Relaxed point defects in NbGe (P213)

Each is one defect in a periodic cell, named by the atoms that it adds and removes. Nearby atoms may have rearranged, and its site needn't be the most stable one. Unless it was free, the lattice is the bulk crystal's, which may come from another functional.

Sn in place of one Nb atom (Ge32Nb31Sn), relaxed in r2SCAN:
64
Lattice="10.2719 0 0 0 10.2719 0 0 0 10.2719" pbc="T T T"
Sn 0.45 0.447 0.447
Ge 3.24 9.735 0.396
Ge 3.075 4.641 0.505
Ge 8.199 4.66 0.535
Ge 8.015 9.608 0.527
Nb 5.732 0.615 0.581
Nb 0.583 5.73 0.614
Nb 5.708 5.715 0.588
Nb 4.574 3.142 2.015
Nb 9.726 3.142 1.969
Nb 9.738 8.249 1.999
Nb 4.583 8.268 2.028
Ge 2.092 2.092 2.09
Ge 7.225 2.082 2.099
Ge 2.102 7.223 2.081
Ge 7.224 7.198 2.097
Ge 4.643 0.506 3.072
Nb 2.018 4.573 3.142
Ge 4.658 5.63 3.083
Ge 9.794 5.612 3.089
Nb 1.97 9.726 3.14
Nb 7.13 9.715 3.131
Ge 9.737 0.396 3.238
Nb 7.159 4.567 3.158
Nb 3.143 2.016 4.572
Nb 8.27 2.029 4.581
Ge 0.508 3.073 4.641
Nb 3.161 7.157 4.565
Nb 8.298 7.152 4.57
Ge 5.632 3.084 4.655
Ge 0.538 8.197 4.659
Ge 5.652 8.215 4.659
Ge 3.085 4.656 5.63
Ge 8.218 4.66 5.65
Ge 3.091 9.792 5.611
Ge 8.187 9.778 5.622
Nb 0.617 0.582 5.73
Nb 5.716 0.589 5.705
Nb 0.59 5.706 5.714
Nb 5.718 5.716 5.715
Nb 9.716 3.132 7.129
Nb 9.7 8.285 7.112
Ge 2.084 2.1 7.223
Ge 7.2 2.098 7.221
Nb 4.569 3.159 7.156
Ge 2.1 7.222 7.197
Ge 7.216 7.215 7.214
Nb 4.572 8.297 7.151
Ge 9.61 0.528 8.013
Ge 4.662 0.536 8.196
Ge 9.78 5.623 8.186
Ge 4.662 5.65 8.215
Nb 2.002 9.736 8.248
Nb 2.03 4.581 8.268
Nb 7.153 4.571 8.296
Nb 7.114 9.699 8.284
Ge 0.53 8.013 9.607
Nb 3.143 1.969 9.724
Nb 8.25 2 9.735
Ge 0.399 3.237 9.736
Nb 3.134 7.129 9.713
Nb 8.287 7.113 9.698
Ge 5.613 3.09 9.791
Ge 5.625 8.186 9.777

Sn in place of one Ge atom (Ge31Nb32Sn), relaxed in r2SCAN:
64
Lattice="10.2719 0 0 0 10.2719 0 0 0 10.2719" pbc="T T T"
Nb 0.497 0.495 0.495
Ge 3.086 4.628 0.506
Ge 8.196 4.651 0.477
Ge 3.049 9.79 0.493
Ge 8.155 9.762 0.508
Nb 5.686 0.585 0.573
Nb 0.576 5.684 0.584
Nb 5.707 5.715 0.565
Nb 4.646 3.189 2.023
Nb 9.638 3.168 2.004
Nb 4.565 8.293 1.994
Nb 9.711 8.277 1.986
Sn 2.068 2.066 2.065
Ge 7.213 2.059 2.071
Ge 2.073 7.212 2.058
Ge 7.207 7.213 2.07
Ge 9.792 0.494 3.047
Ge 4.629 0.507 3.083
Nb 7.149 4.571 3.127
Ge 4.666 5.676 3.072
Ge 9.777 5.651 3.07
Nb 7.134 9.706 3.143
Nb 2.025 4.645 3.188
Nb 2.006 9.636 3.167
Nb 3.191 2.024 4.644
Nb 8.294 1.995 4.562
Ge 0.509 3.083 4.627
Nb 3.13 7.147 4.57
Nb 8.263 7.14 4.569
Ge 5.632 8.205 4.64
Ge 5.677 3.073 4.663
Ge 0.479 8.194 4.65
Ge 8.206 4.641 5.63
Ge 3.073 9.776 5.65
Ge 8.217 9.776 5.624
Nb 0.586 0.574 5.684
Nb 5.717 0.566 5.704
Ge 3.075 4.664 5.675
Nb 0.568 5.705 5.714
Nb 5.716 5.714 5.713
Nb 4.573 3.128 7.146
Nb 9.708 3.144 7.131
Nb 4.571 8.261 7.139
Nb 9.701 8.268 7.141
Ge 2.061 2.071 7.211
Ge 7.215 2.071 7.205
Ge 2.073 7.205 7.212
Ge 7.211 7.209 7.209
Ge 4.653 0.477 8.193
Ge 9.764 0.509 8.152
Ge 4.642 5.631 8.204
Ge 9.778 5.625 8.214
Nb 1.996 4.563 8.292
Nb 7.141 4.569 8.26
Nb 1.989 9.709 8.277
Nb 7.143 9.699 8.267
Nb 3.17 2.004 9.636
Nb 8.279 1.987 9.709
Nb 3.146 7.132 9.705
Nb 8.27 7.142 9.698
Ge 0.496 3.047 9.79
Ge 5.652 3.071 9.775
Ge 0.51 8.153 9.761
Ge 5.627 8.215 9.775
